Relaxed structures: amorphous SiO2/HfO2 with an oxide layer of 50% Nd and 50% Sm

Each slab has the added oxide between SiO2 below and HfO2 above. Learned potentials melted, quenched and relaxed it. DFT then relaxed only its middle, for up to 12 steps.

A slab (Hf24Nd4O108Si24Sm4), relaxed in r2SCAN:
164
Lattice="10.5 0 0 0 10.5 0 0 0 30" pbc="T T F"
O 0.076 7.246 5.424
O 2.615 6.814 5.6
O 3.907 4.44 6.005
O 7.717 6.801 5.953
O 5.443 2.107 6.091
O 6.523 4.466 6.142
O 1.752 9.341 6.066
O 5.176 6.732 6.242
Si 1.427 7.761 6.176
O 3.986 0.092 6.25
Si 3.738 6.014 6.433
Si 9.23 7.217 6.353
O 6.92 10.473 6.436
O 9.103 8.836 6.539
Si 5.208 3.607 6.568
Si 6.545 5.991 6.709
Si 5.449 0.635 6.77
Si 2.524 10.424 6.998
O 1.488 1.186 7.224
Si 8.323 10.082 7.207
O 9.348 0.839 7.409
O 10.342 3.313 7.438
O 9.539 5.99 7.397
O 1.266 7.563 7.792
Si 0.108 1.765 7.918
O 3.376 6.123 8.018
O 5.057 3.62 8.184
Si 10.142 4.735 8.218
O 5.37 0.556 8.389
O 6.45 5.825 8.36
O 2.964 9.984 8.516
O 7.96 9.428 8.633
O 1.083 5.178 8.829
Si 2.001 6.512 8.789
Si 5.653 4.68 9.247
Si 4.172 0.146 9.395
O 9.214 4.303 9.484
O 0.339 1.612 9.574
O 3.71 1.64 9.939
Si 8.573 9.286 10.09
O 10.191 9.593 10.113
O 6.723 3.943 10.176
O 4.609 5.308 10.317
O 2.159 7.055 10.268
O 8.339 7.732 10.444
O 4.5 9.682 10.634
Si 0.393 0.405 10.749
Si 8.221 4.059 10.727
O 7.852 10.457 10.979
Sm 2.551 2.668 11.338
O 1.845 0.36 11.425
O 8.369 2.665 11.537
O 8.418 5.324 11.738
Si 5.025 5.943 11.768
Si 2.088 6.494 11.82
O 6.312 6.898 11.817
Si 7.958 6.914 11.791
Si 8.411 1.104 11.983
O 1.779 4.935 11.955
O 10.007 0.836 12.056
O 3.724 6.785 12.238
Nd 3.298 9.256 12.458
O 1.394 7.736 12.607
O 5.345 4.697 12.738
O 8.664 7.65 12.989
O 3.898 2.44 13.166
O 7.673 0.881 13.39
Si 4.724 3.688 13.821
Nd 10.222 8.141 14.481
O 0.501 2.591 14.57
O 3.515 4.408 14.636
O 3.055 10.361 14.636
O 6.549 9.201 14.719
Si 7.492 10.464 14.743
O 5.977 3.273 14.789
O 3.494 7.785 14.806
Nd 10.208 4.787 14.883
O 1.138 6.449 15.076
Sm 2.565 2.136 15.34
O 9.003 10.077 15.287
O 8.748 6.609 15.482
Si 3.251 9.129 15.679
O 7.082 1.164 15.832
Hf 2.996 5.997 15.761
Sm 6.692 7.294 15.982
Sm 9.765 1.611 16.096
Si 6.096 2.424 16.203
O 4.959 5.914 16.307
O 1.748 4.315 16.483
O 1.914 8.892 16.613
O 4.564 2.239 16.702
O 9.26 3.748 16.669
O 4.542 9.217 16.67
O 1.288 1.024 16.853
O 6.791 3.196 17.488
O 2.918 6.108 18.06
O 6.842 8.376 18.112
Nd 4.833 4.437 18.16
Hf 1.24 9.987 18.157
O 9.742 0.639 18.29
O 6.929 5.721 18.257
O 10.122 5.877 18.296
O 10.065 8.648 18.297
O 6.705 0.422 18.415
Hf 8.523 4.428 18.4
Hf 1.353 4.659 18.374
Hf 5.064 9.721 18.473
O 3.21 0.106 18.573
Hf 8.361 9.605 18.769
O 2.695 3.299 18.974
O 10.456 3.419 19.075
O 4.806 8.158 19.674
O 1.608 8.32 19.701
O 8.176 2.952 19.814
Hf 6.706 6.94 19.814
Hf 10.219 7.172 19.804
Hf 3.274 1.653 19.881
Hf 6.598 1.751 19.92
Hf 9.961 1.771 19.944
O 5.003 2.833 19.872
Hf 3.118 7.027 19.887
O 1.299 0.786 20.194
O 8.384 8.205 20.186
O 1.419 5.746 20.31
O 4.916 5.724 20.284
O 8.441 5.688 20.326
O 4.963 0.36 20.38
O 8.375 0.404 20.415
O 3.146 1.613 22.004
O 6.652 1.609 22.002
O 10.155 1.614 22.005
O 3.141 6.862 21.987
O 6.652 6.855 21.984
O 10.158 6.861 21.986
O 3.153 4.332 22.198
O 6.653 4.327 22.188
O 10.153 4.332 22.197
O 3.152 9.586 22.188
O 6.653 9.582 22.181
O 10.156 9.586 22.188
Hf 1.403 0.205 22.485
Hf 4.904 0.199 22.48
Hf 8.405 0.199 22.48
Hf 1.403 5.449 22.476
Hf 4.904 5.443 22.471
Hf 8.403 5.443 22.471
Hf 3.153 2.863 23.591
Hf 6.653 2.86 23.588
Hf 10.153 2.862 23.592
Hf 3.151 8.111 23.573
Hf 6.654 8.108 23.567
Hf 10.155 8.109 23.572
O 4.902 6.815 23.938
O 8.405 6.812 23.939
O 1.402 1.567 23.967
O 4.903 1.564 23.957
O 8.403 1.562 23.96
O 1.403 4.011 24.011
O 4.906 4.009 24.01
O 8.4 4.007 24.009
O 1.402 6.816 23.951
O 1.403 9.259 24.004
O 4.905 9.255 23.999
O 8.402 9.252 23.997

A slab (Hf24Nd4O108Si24Sm4), relaxed in r2SCAN:
164
Lattice="10.5 0 0 0 10.5 0 0 0 29" pbc="T T F"
O 3.533 9.895 5.011
O 1.272 0.677 5.099
O 3.287 2.171 5.066
O 3.229 7.18 5.36
O 9.991 2.781 5.453
Si 2.821 0.724 5.613
O 2.45 4.68 5.577
O 9.232 0.253 5.802
O 5.011 3.895 5.754
Si 0.002 1.269 5.86
O 7.404 2.807 5.91
Si 3.462 3.5 5.973
Si 3.416 8.642 6.041
Si 2.376 6.126 6.271
Si 8.826 3.444 6.381
O 0.836 6.633 6.433
O 8.62 5.064 6.48
Si 6.089 3.212 6.757
O 1.993 8.897 6.837
O 7.237 9.408 6.928
O 4.726 8.61 6.974
Si 8.752 9.887 7.102
O 3.221 0.674 7.22
O 6.768 6.92 7.174
O 9.786 8.64 7.274
O 0.48 1.343 7.42
Si 0.744 7.982 7.363
O 5.498 1.942 7.58
O 3.233 3.182 7.572
Si 7.53 5.58 7.596
Si 6.188 8.374 7.592
O 6.457 4.384 7.809
O 3.021 6.167 7.786
O 9.069 2.975 7.923
Si 3.953 1.817 8.121
O 8.807 0.345 8.421
Si 9.789 1.639 8.48
O 1.139 7.471 8.908
O 8.208 5.87 9.034
Si 2.689 6.919 9.19
O 6.089 8.593 9.2
O 3.501 8.299 9.42
O 3.749 1.629 9.692
O 10.172 2.009 9.994
Si 4.84 8.641 10.267
O 5.943 5.358 10.404
Si 7.551 5.353 10.419
O 3.254 5.922 10.367
O 8.076 3.812 10.631
O 4.668 10.081 10.948
Si 9.456 3.084 11.019
Si 3.506 0.73 11.055
O 2.011 0.204 11.214
Si 4.657 5.934 11.287
O 0.056 4.191 11.423
O 5.019 7.534 11.427
O 8.146 6.273 11.599
O 9.061 1.994 12.147
Nd 10.45 10.355 12.116
O 3.927 1.61 12.386
O 4.66 5.164 12.678
O 9.908 8.099 12.669
Si 0.532 4.748 12.88
Si 8.856 6.903 12.919
O 6.514 1.534 12.985
O 1.801 5.716 12.982
Si 8.064 1.709 13.46
Si 5.01 1.616 13.62
O 9.774 5.633 13.559
O 8.656 0.264 13.796
O 0.747 3.531 13.902
O 7.67 7.036 14.008
O 0.908 0.145 14.06
Nd 6.513 4.707 14.283
O 4.945 3.02 14.379
O 8.254 2.968 14.466
Sm 3.008 4.244 14.561
Sm 1.204 7.37 14.591
O 4.528 0.429 14.658
Hf 2.43 0.401 15.251
O 4.701 5.626 15.446
O 9.871 8.082 15.626
O 2.387 8.915 15.583
O 4.971 8.301 15.711
O 2.407 2.348 15.789
Sm 10.031 4.127 15.819
Nd 9.549 10.345 15.825
O 1.529 5.513 15.871
O 8.05 5.302 16.03
Hf 8.063 7.412 16.049
O 7.457 9.271 16.11
Si 4.835 6.888 16.422
Hf 5.659 10.097 16.442
O 6.642 1.294 16.508
O 1.174 0.416 16.938
O 6.239 6.751 17.295
O 3.724 0.491 17.548
O 3.676 6.909 17.594
O 0.862 3.728 17.747
O 8.881 0.614 17.845
O 6.224 3.727 17.847
Hf 2.191 2.092 17.908
O 8.812 3.596 17.899
O 3.438 3.781 17.882
Nd 2.228 8.938 17.916
O 8.723 6.997 17.954
O 0.962 7.079 17.992
Hf 7.394 2.048 18.165
Hf 7.513 5.263 18.246
Hf 2.076 5.412 18.199
O 5.726 9.547 18.412
O 0.671 1.781 19.352
Hf 4.791 3.792 19.401
Sm 5.121 7.383 19.443
O 0.548 9.125 19.399
Hf 4.585 0.335 19.486
O 5.907 1.861 19.529
Hf 10.121 3.59 19.523
Hf 10.023 7.248 19.464
Hf 9.784 0.143 19.557
O 0.699 5.339 19.718
O 6.066 5.386 19.68
O 3.326 1.985 19.802
O 8.697 5.36 19.933
O 3.423 5.451 19.86
O 3.507 9.08 19.912
O 8.624 2.014 20
O 8.628 8.947 20.014
O 4.554 0.222 21.597
O 9.805 0.212 21.612
O 4.554 3.719 21.598
O 9.807 3.713 21.614
O 4.556 7.22 21.594
O 9.807 7.216 21.615
O 2.027 0.216 21.793
O 7.279 0.225 21.804
O 2.029 3.719 21.796
O 7.281 3.722 21.803
O 2.026 7.219 21.791
O 7.283 7.223 21.803
Hf 3.146 1.968 22.079
Hf 8.397 1.972 22.098
Hf 3.145 5.471 22.078
Hf 8.398 5.471 22.099
Hf 3.145 8.969 22.076
Hf 8.397 8.974 22.097
Hf 0.565 0.214 23.191
Hf 5.806 0.224 23.186
Hf 0.566 3.715 23.193
Hf 5.807 3.723 23.186
Hf 0.565 7.216 23.193
Hf 5.807 7.223 23.183
O 1.716 1.965 23.61
O 4.516 1.975 23.554
O 6.957 1.975 23.621
O 9.774 1.965 23.567
O 1.713 5.47 23.611
O 4.514 5.476 23.552
O 6.954 5.473 23.616
O 9.77 5.464 23.572
O 1.714 8.963 23.611
O 4.514 8.973 23.55
O 6.954 8.975 23.616
O 9.77 8.972 23.57

A slab (Hf24Nd4O108Si24Sm4), relaxed in r2SCAN:
164
Lattice="10.5 0 0 0 10.5 0 0 0 29" pbc="T T F"
O 6.418 1.572 5.099
O 6.151 4.342 5.125
O 4.098 6.416 5.1
O 1.29 6.825 5.144
O 9.166 7.465 5.244
O 8.534 3.008 5.272
O 7.341 9.453 5.405
O 0.769 2.7 5.671
Si 6.956 3.012 5.668
O 10.021 4.987 5.734
Si 5.498 5.743 5.732
O 6.619 6.899 5.676
O 4.811 10.078 5.664
Si 2.75 7.057 5.839
Si 6.309 0.128 5.858
Si 10.364 6.546 5.874
Si 7.791 7.989 5.959
O 2.642 0.963 6.129
Si 9.867 3.431 6.079
O 2.774 8.665 6.07
Si 3.431 10.082 6.493
Si 2.055 2.389 6.627
O 3.116 3.634 6.647
O 5.06 5.32 7.239
O 2.64 6.227 7.233
O 6.863 2.955 7.301
O 6.517 0.387 7.443
O 10.346 6.828 7.485
Si 3.524 4.917 7.592
O 8.091 8.083 7.566
O 9.66 3.035 7.654
O 3.594 10.123 8.099
O 1.585 2.335 8.185
Si 6.589 1.735 8.329
Si 9.029 7.041 8.405
O 8.13 5.674 8.579
Si 0.242 2.955 8.867
O 5.114 1.907 9
O 3.537 4.534 9.136
O 0.292 4.497 9.414
O 7.693 1.492 9.485
Si 3.261 9.47 9.6
O 9.646 7.844 9.692
O 1.772 8.79 9.753
Si 7.333 5.552 10.01
O 6.209 4.353 10.05
O 4.296 8.29 10.102
O 10.473 2.054 10.19
Si 4.571 4.377 10.363
O 6.508 6.89 10.417
O 3.551 0.318 10.543
Si 4.624 1.552 10.511
Si 0.511 8.085 10.625
Si 10.282 5.196 10.788
O 8.653 5.374 10.96
Si 7.547 1.173 11.078
O 4.118 2.996 11.103
O 0.713 6.481 11.065
Si 5.043 7.227 11.105
O 4.362 5.706 11.262
O 5.949 1.197 11.364
O 8.103 10.237 11.593
Si 10.101 2.438 11.736
O 8.472 2.29 11.834
O 0.018 4.054 11.939
O 0.387 8.926 11.965
O 5.114 7.626 12.635
O 0.394 1.814 12.95
Si 7.911 9.866 13.183
O 7.515 8.343 13.549
Nd 0.99 10.208 13.734
O 6.737 0.347 13.774
Nd 5.782 5.577 14.069
O 9.16 10.195 14.183
Sm 0.006 4.394 14.289
O 8.061 4.651 14.25
Sm 5.281 9.124 14.377
O 3.068 9.439 14.411
O 1.91 5.734 14.666
O 4.144 4.334 15.049
O 4.732 7.088 15.489
Nd 8.725 8.088 15.58
Nd 7.864 1.219 15.705
Si 2.714 4.694 15.672
O 9.573 2.919 15.757
O 1.629 3.445 15.843
Sm 2.535 7.75 15.772
O 0.509 9.2 15.827
O 9.823 6.009 15.861
O 6.998 6.314 15.964
O 6.685 9.502 16.249
Hf 8.188 4.641 16.266
O 6.759 3.164 16.374
O 2.588 5.507 17.13
Hf 0.493 2.597 17.368
O 1.69 0.943 17.522
Hf 5.547 6.483 17.466
O 9.614 0.96 17.623
O 4.297 8.26 17.685
O 4.492 1.077 17.849
O 1.701 8.117 17.849
O 9.507 8.218 17.809
O 6.984 1.031 17.855
O 9.757 4.262 17.872
O 4.796 4.558 17.883
Hf 0.532 9.798 17.942
Sm 0.389 6.278 18.013
Hf 5.735 2.745 18.122
O 7.282 5.205 18.163
Hf 5.816 9.78 18.168
O 6.726 7.821 18.418
O 1.963 3.116 18.814
Hf 3.014 1.165 19.214
Hf 3.258 4.716 19.265
Hf 8.414 1.081 19.367
Hf 3.101 8.099 19.381
O 7.172 2.833 19.544
Hf 8.51 4.384 19.47
Hf 8.374 8.213 19.451
O 1.945 9.92 19.503
O 1.977 6.259 19.634
O 4.53 6.426 19.7
O 7.221 9.901 19.667
O 9.726 2.685 19.85
O 4.364 2.832 19.813
O 9.396 6.327 19.816
O 4.467 9.803 19.817
O 9.751 9.856 19.771
O 3.292 1.082 21.485
O 8.541 1.082 21.488
O 3.292 4.584 21.485
O 8.541 4.583 21.487
O 3.292 8.082 21.485
O 8.542 8.08 21.487
O 0.569 1.079 21.687
O 5.821 1.081 21.683
O 0.57 4.579 21.686
O 5.821 4.58 21.682
O 0.57 8.079 21.684
O 5.82 8.082 21.681
Hf 4.708 2.832 21.968
Hf 9.957 2.828 21.973
Hf 4.708 6.331 21.967
Hf 9.957 6.328 21.973
Hf 4.709 9.832 21.969
Hf 9.959 9.827 21.972
Hf 2.045 1.079 23.072
Hf 7.294 1.08 23.073
Hf 2.045 4.578 23.072
Hf 7.295 4.58 23.073
Hf 2.046 8.078 23.071
Hf 7.293 8.08 23.072
O 3.34 2.831 23.44
O 8.59 2.832 23.446
O 3.341 6.331 23.443
O 8.591 6.331 23.447
O 3.342 9.831 23.442
O 8.591 9.829 23.445
O 0.9 2.829 23.5
O 6.149 2.832 23.496
O 0.901 6.329 23.497
O 6.15 6.331 23.494
O 0.9 9.828 23.497
O 6.149 9.832 23.494

A slab (Hf24Nd4O108Si24Sm4), relaxed in r2SCAN:
164
Lattice="10.5 0 0 0 10.5 0 0 0 29" pbc="T T F"
O 2.559 4.74 5.113
O 4.433 6.752 5.126
O 5.259 4.156 5.182
O 10.474 4.151 5.45
Si 4.066 5.213 5.56
O 2.59 8.597 5.559
O 5.133 9.379 5.622
O 5.955 1.586 5.667
O 10.284 9.016 5.838
O 7.864 3.404 5.86
Si 6.244 3.152 6.047
Si 4.122 8.143 5.966
Si 1.242 4.993 6.064
O 0.971 6.608 6.096
O 7.634 10.082 6.124
Si 6.064 0.06 6.281
Si 1.165 8.214 6.267
Si 9.262 3.897 6.524
Si 8.955 9.348 6.763
O 3.843 5.244 7.159
O 9.126 5.378 7.166
O 8.441 7.936 7.337
O 5.896 3.523 7.593
O 1.379 4.453 7.616
O 4.256 7.725 7.564
O 9.848 2.943 7.739
O 5.434 0.229 7.781
O 1.408 8.662 7.8
O 6.817 6.023 7.94
Si 8.358 6.497 8.017
O 9.446 10.3 7.977
Si 3.867 6.323 8.353
Si 0.545 3.571 8.713
Si 6.134 4.733 8.654
O 7.488 1.083 9.06
O 2.541 6.744 9.19
Si 6.028 0.415 9.259
Si 9.037 0.64 9.303
O 4.867 5.495 9.345
Si 1.946 8.272 9.261
O 1.839 3.174 9.649
O 8.86 6.619 9.551
O 10.295 1.538 9.721
O 7.041 4.011 9.82
O 10.199 4.44 9.787
O 3.16 9.293 9.801
O 5.838 9.462 9.984
O 5.229 1.472 10.241
O 0.711 8.628 10.192
Si 9.652 5.68 10.603
Si 4.479 8.97 10.771
O 8.797 10.398 10.82
Sm 0.966 0.077 11.124
Si 2.26 3.166 11.2
O 2.792 1.556 11.285
Si 7.475 3.818 11.361
O 3.647 3.998 11.452
O 0.244 6.435 11.472
Si 4.351 1.209 11.566
O 4.336 7.636 11.562
O 8.549 5.031 11.685
O 8.056 2.348 11.847
O 4.367 10.161 11.982
Si 8.553 0.771 12.194
O 6.238 4.232 12.329
O 1.232 3.275 12.398
Si 0.746 7.513 12.607
O 1.544 8.972 12.65
Si 4.693 3.858 12.679
O 4.771 2.151 12.848
O 10.023 0.827 12.887
O 7.542 0.093 13.249
O 6.675 8.029 13.296
O 9.87 7.999 13.362
O 1.84 6.69 13.472
Nd 3.724 8.266 13.769
Sm 8.283 6.491 13.871
O 4.276 4.528 14.043
Si 6.899 9.351 14.145
Sm 10.397 2.885 14.153
O 9.818 4.978 14.339
O 5.473 9.813 14.716
O 2.66 10.256 14.746
Nd 0.458 9.667 14.857
Nd 4.321 1.177 15.152
Nd 1.334 5.727 15.438
O 7.812 8.984 15.514
O 10.331 1.184 15.737
O 6.904 6.327 15.749
O 3.287 7.214 15.838
O 6.456 2.599 15.902
Sm 5.374 4.608 15.988
O 0.012 7.626 16.045
O 0.755 3.564 16.219
O 3.636 3.009 16.426
Hf 7.085 7.86 17.011
Hf 0.113 2.207 17.469
O 5.26 8.583 17.556
O 5.133 0.868 17.683
Hf 6.957 2.216 17.745
O 4.855 5.982 17.704
O 1.76 8.88 17.735
O 8.744 1.241 17.819
O 1.661 6.199 17.806
Hf 3.474 7.585 17.782
O 1.841 1.254 17.889
O 7.95 3.918 18.022
O 8.663 6.841 17.953
Hf 0.137 7.612 17.993
Hf 3.66 2.286 18.244
O 5.458 3.364 18.54
O 7.31 9.183 18.777
O 10.487 3.89 18.909
Hf 8.661 5.255 19.234
O 10.266 9.185 19.184
Hf 5.344 10.007 19.179
Hf 1.761 10.245 19.308
O 3.143 3.842 19.371
Hf 1.539 5.009 19.421
Hf 4.979 5.085 19.43
O 3.563 9.079 19.377
Hf 8.743 10.494 19.407
O 0.018 1.091 19.834
O 6.885 1.056 19.782
O 6.839 5.961 19.828
O 3.374 6.369 19.823
O 10.444 6.367 19.822
O 3.467 1.008 19.869
O 1.665 5.113 21.479
O 5.166 5.113 21.479
O 8.667 5.113 21.478
O 1.666 10.362 21.48
O 5.165 10.362 21.48
O 8.668 10.362 21.481
O 1.666 2.387 21.673
O 5.166 2.388 21.675
O 8.664 2.388 21.672
O 1.665 7.639 21.671
O 5.166 7.639 21.674
O 8.665 7.638 21.672
Hf 3.415 1.273 21.963
Hf 6.915 1.273 21.964
Hf 10.414 1.273 21.962
Hf 3.415 6.524 21.961
Hf 6.915 6.524 21.962
Hf 10.415 6.523 21.961
Hf 1.666 3.859 23.062
Hf 5.166 3.859 23.062
Hf 8.665 3.86 23.062
Hf 1.666 9.109 23.063
Hf 5.166 9.109 23.064
Hf 8.667 9.109 23.064
O 3.415 5.153 23.435
O 6.917 5.153 23.435
O 10.415 5.154 23.435
O 3.416 10.403 23.439
O 6.915 10.402 23.438
O 10.416 10.403 23.438
O 3.416 2.712 23.488
O 6.915 2.711 23.491
O 10.415 2.712 23.485
O 3.415 7.961 23.487
O 6.916 7.961 23.489
O 10.416 7.961 23.487

A slab (Hf24Nd4O108Si24Sm4), relaxed in r2SCAN:
164
Lattice="10.5 0 0 0 10.5 0 0 0 29" pbc="T T F"
O 8.712 0.802 5.065
O 3.571 0.845 5.232
O 0.924 1.578 5.18
O 3.072 6.178 5.221
O 9.361 3.34 5.307
O 2.744 3.464 5.321
O 8.337 8.736 5.507
O 6.132 10.405 5.463
Si 9.87 1.815 5.645
O 0.664 5.128 5.628
Si 2.43 1.911 5.749
O 8.807 6.131 5.717
O 4.128 8.732 5.691
Si 7.721 10.218 5.809
Si 2.249 4.91 5.869
Si 4.583 10.281 5.99
Si 9.651 4.77 6.051
Si 3.612 7.319 6.277
Si 8.448 7.494 6.547
O 9.931 1.533 7.248
O 4.711 6.505 7.155
O 7.008 7.413 7.241
O 2.352 7.602 7.287
O 2.51 1.845 7.376
O 7.852 10.403 7.421
O 2.392 4.998 7.494
O 4.439 0.126 7.593
O 9.295 4.494 7.623
O 9.434 7.773 7.825
O 7.606 2.42 7.917
O 6.715 4.896 8.005
Si 6.062 6.389 8.016
Si 8.604 1.15 8.102
Si 2.115 6.365 8.326
Si 3.667 1.329 8.395
Si 7.96 3.932 8.376
O 4.771 2.489 8.771
O 0.722 6.601 9.129
Si 9.808 7.344 9.327
O 3.163 6.293 9.547
O 5.712 6.969 9.482
O 9.18 1.023 9.563
O 3.03 0.55 9.709
O 8.311 3.844 9.973
O 8.752 6.316 10.009
O 5.259 4.657 10.175
Si 4.944 3.097 10.286
Si 4.569 6.122 10.306
O 9.68 8.574 10.402
O 3.449 3.096 10.949
Si 9.796 0.942 11.009
Si 8.728 5.046 10.985
Si 2.406 0.116 11.142
O 0.803 0.448 11.096
O 6.029 2.33 11.182
O 10.273 4.862 11.634
O 2.516 9.068 11.644
O 8.677 0.057 11.778
O 9.744 2.357 11.834
O 4.435 6.506 11.829
Si 8.819 8.914 11.777
O 7.476 8.143 12.086
O 3.061 0.984 12.35
O 7.785 5.03 12.301
Si 3.2 2.608 12.461
Si 0.15 3.545 12.555
O 1.685 3.188 12.799
Nd 7.401 2.696 12.874
O 9.811 8.726 13.067
Si 2.409 8.448 13.174
Nd 5.902 7.063 13.307
O 1.522 7.147 13.443
O 4.358 3.018 13.485
O 3.924 8.435 13.88
O 9.915 3.792 13.959
Nd 9.899 6.488 14.027
O 1.809 9.712 14.144
O 8.843 0.958 14.428
Hf 10.316 10.115 14.531
O 7.648 6.927 14.988
O 7.197 3.371 15.18
O 5.021 5.483 15.392
Hf 3.608 9.758 15.522
O 3.326 1.287 15.615
Nd 4.86 3.113 15.688
O 9.857 8.64 15.706
O 5.508 9.611 15.843
Sm 9.302 2.638 15.87
O 0.45 0.909 16.133
O 9.812 5.234 16.132
O 2.05 5.355 16.182
O 2.764 8.167 16.412
Sm 7.454 8.681 16.45
Hf 3.686 6.473 16.52
Sm 7.27 5.363 16.576
Si 0.677 5.116 16.99
Hf 2.049 1.662 17.118
O 0.653 3.508 17.449
O 5.698 7.015 17.418
O 3.39 3.143 17.604
O 8.634 7.087 17.708
O 2.8 10.372 17.728
O 6.076 3.507 17.781
Sm 0.154 8.634 17.83
O 8.761 9.96 17.898
O 0.678 6.273 18.211
O 8.753 3.136 18.264
O 3.488 6.391 18.552
O 1.651 1.823 19.206
Hf 7.099 3.154 19.328
O 7.004 5.416 19.393
Hf 5.455 6.773 19.365
Hf 10.475 3.062 19.472
O 6.864 1.191 19.552
Hf 3.33 3.174 19.591
Hf 8.607 6.662 19.609
O 7.009 8.187 19.645
O 1.743 8.476 19.603
Hf 3.143 9.973 19.66
Hf 8.04 10.142 19.703
Hf 2.008 6.436 19.812
O 1.707 4.421 19.87
O 4.103 1.315 20.121
O 9.598 8.396 20.101
O 4.389 8.466 20.108
O 9.601 1.336 20.166
O 4.517 4.786 20.171
O 9.635 4.894 20.157
O 3.048 3.094 21.764
O 8.303 3.113 21.764
O 3.054 6.584 21.77
O 8.306 6.612 21.762
O 3.047 10.107 21.773
O 8.3 10.101 21.772
O 0.325 3.106 21.966
O 5.577 3.103 21.952
O 0.333 6.606 21.963
O 5.579 6.6 21.953
O 0.326 10.103 21.978
O 5.572 10.104 21.968
Hf 4.457 4.85 22.248
Hf 9.713 4.858 22.249
Hf 4.456 1.355 22.254
Hf 9.713 1.356 22.256
Hf 4.465 8.349 22.252
Hf 9.713 8.353 22.261
Hf 7.041 3.108 23.344
Hf 7.047 6.603 23.344
Hf 1.797 3.102 23.353
Hf 1.796 6.597 23.355
Hf 1.798 10.101 23.362
Hf 7.044 10.105 23.352
O 3.087 1.355 23.73
O 8.333 1.362 23.718
O 3.087 4.841 23.724
O 8.334 4.862 23.715
O 3.088 8.345 23.718
O 8.336 8.354 23.728
O 0.646 1.356 23.787
O 5.894 1.361 23.777
O 0.643 4.856 23.782
O 5.892 4.854 23.773
O 0.648 8.348 23.792
O 5.897 8.351 23.776

A slab (Hf24Nd4O108Si24Sm4), relaxed in r2SCAN:
164
Lattice="10.5 0 0 0 10.5 0 0 0 30" pbc="T T F"
O 4.519 5.859 5.473
O 6.736 7.377 5.612
O 4.384 8.617 5.575
O 4.951 3.143 5.808
O 5.227 0.574 6.01
O 8.844 5.83 5.951
Si 5.155 7.275 5.996
O 8.979 3.137 6.15
O 2.621 10.382 6.262
O 0.638 4.596 6.407
Si 4.517 4.554 6.465
Si 8.043 7.101 6.547
Si 4.161 9.939 6.482
O 9.036 8.365 6.609
O 8.569 0.456 6.656
O 1.422 2.11 6.717
Si 9.541 4.578 6.666
Si 5.426 1.963 6.825
Si 8.461 1.982 7.171
O 3.075 4.313 7.158
Si 1.598 0.597 7.298
Si 1.624 3.633 7.272
O 6.899 2.22 7.391
Si 9.264 9.726 7.446
O 0.322 10.137 7.491
O 5.689 4.797 7.571
O 5.017 7.252 7.623
O 7.51 6.721 8.045
O 4.37 9.854 8.121
O 4.508 1.939 8.179
O 9.303 4.631 8.3
Si 6.006 6.187 8.344
O 9.339 2.092 8.553
O 2.257 0.732 8.776
O 1.1 3.578 8.825
O 8.564 9.489 8.913
Si 3.866 0.668 8.963
Si 10.008 3.449 9.185
O 6.08 5.803 9.917
O 4.486 0.721 10.427
O 5.664 3.148 10.713
O 9.672 3.779 10.723
Nd 8.379 6.844 10.7
O 3.821 4.981 10.793
Si 5.395 4.712 10.996
O 10.326 8.183 10.987
Sm 8.794 10.238 11.081
Si 5.529 1.622 11.301
O 1.596 3.593 11.454
O 1.665 6.291 11.466
O 6.952 1.002 11.619
O 7.566 8.454 11.594
O 10.308 1.455 11.736
Si 2.474 4.9 11.708
Si 0.112 3.03 11.92
Si 0.637 7.376 12.092
O 6.199 5.173 12.333
O 4.764 1.629 12.756
O 9.926 6.448 12.81
O 3.693 9.67 13.114
O 3.05 4.836 13.2
O 1.339 8.307 13.221
O 2.141 1.321 13.324
O 10.319 3.418 13.446
Si 3.579 0.773 13.53
O 8.774 10.414 13.755
Si 6.528 4.805 13.944
Si 2.755 8.674 13.988
O 6.859 3.271 14.111
O 3.472 7.248 14.239
Nd 6.613 1.088 14.332
Sm 0.149 1.316 14.266
O 7.826 5.761 14.299
Si 9.342 6.365 14.339
Si 3.565 5.652 14.471
O 5.159 5.326 14.712
O 9.093 7.901 14.849
O 4.247 0.847 15.039
Si 8.81 9.475 15.088
O 2.363 9.4 15.373
O 10.302 5.852 15.507
O 2.759 5.095 15.734
O 7.347 9.61 15.747
O 10.075 9.988 15.982
O 1.486 1.645 16.103
O 9.38 2.214 16.285
Hf 3.067 0.59 16.723
O 6.616 1.441 16.685
Sm 0.792 3.966 16.676
O 6.706 4.585 16.659
Nd 0.942 7.968 16.752
Nd 7.796 6.482 17.213
Hf 7.749 3.005 17.307
Sm 4.359 4.554 17.329
O 3.001 7.553 17.537
O 3.886 2.255 17.631
Hf 10.286 0.913 17.745
Hf 6.706 10.132 17.696
O 9.19 4.521 17.831
O 6.279 8.156 17.862
O 1.561 10.073 17.993
O 4.565 10.17 17.956
O 9.609 7.623 18.052
O 8.622 10.278 18.312
O 0.864 2.45 18.366
O 2.29 4.526 18.383
Hf 4.393 8.042 18.709
O 5.942 3.448 18.779
O 8.722 2.218 18.974
O 4.891 6.066 19.017
Hf 4.857 1.784 19.387
O 6.511 0.676 19.551
O 7.652 5.962 19.637
Hf 2.04 3.162 19.786
O 0.002 0.513 19.93
O 2.941 1.212 19.878
Hf 9.197 4.263 19.87
Hf 9.313 7.477 20.042
O 10.317 5.83 20.128
Hf 1.825 10.007 20.078
Hf 8.528 0.451 20.311
Hf 5.921 4.881 20.263
O 3.537 8.851 20.339
O 4.101 3.503 20.514
O 7.857 8.983 20.543
O 0.433 8.588 20.59
O 0.314 3.355 20.694
O 7.434 3.645 20.748
O 2.127 7.238 22.226
O 5.621 7.233 22.23
O 9.119 7.235 22.227
O 2.131 1.982 22.251
O 5.623 1.98 22.252
O 9.118 1.98 22.253
O 2.127 4.508 22.436
O 5.623 4.506 22.447
O 9.124 4.505 22.442
O 2.13 9.765 22.424
O 5.632 9.763 22.427
O 9.127 9.763 22.425
Hf 0.376 3.394 22.734
Hf 3.875 3.391 22.738
Hf 7.372 3.392 22.74
Hf 0.378 8.648 22.705
Hf 3.879 8.646 22.706
Hf 7.378 8.645 22.709
Hf 2.131 0.724 23.829
Hf 5.63 0.724 23.831
Hf 9.128 0.724 23.83
Hf 2.127 5.987 23.815
Hf 5.623 5.987 23.822
Hf 9.125 5.986 23.817
O 0.377 2.019 24.204
O 3.877 2.018 24.213
O 7.372 2.02 24.214
O 0.374 7.278 24.176
O 3.873 7.278 24.184
O 7.372 7.279 24.185
O 0.379 10.076 24.243
O 3.881 10.074 24.243
O 7.382 10.075 24.248
O 0.377 4.839 24.251
O 3.872 4.836 24.259
O 7.375 4.839 24.257
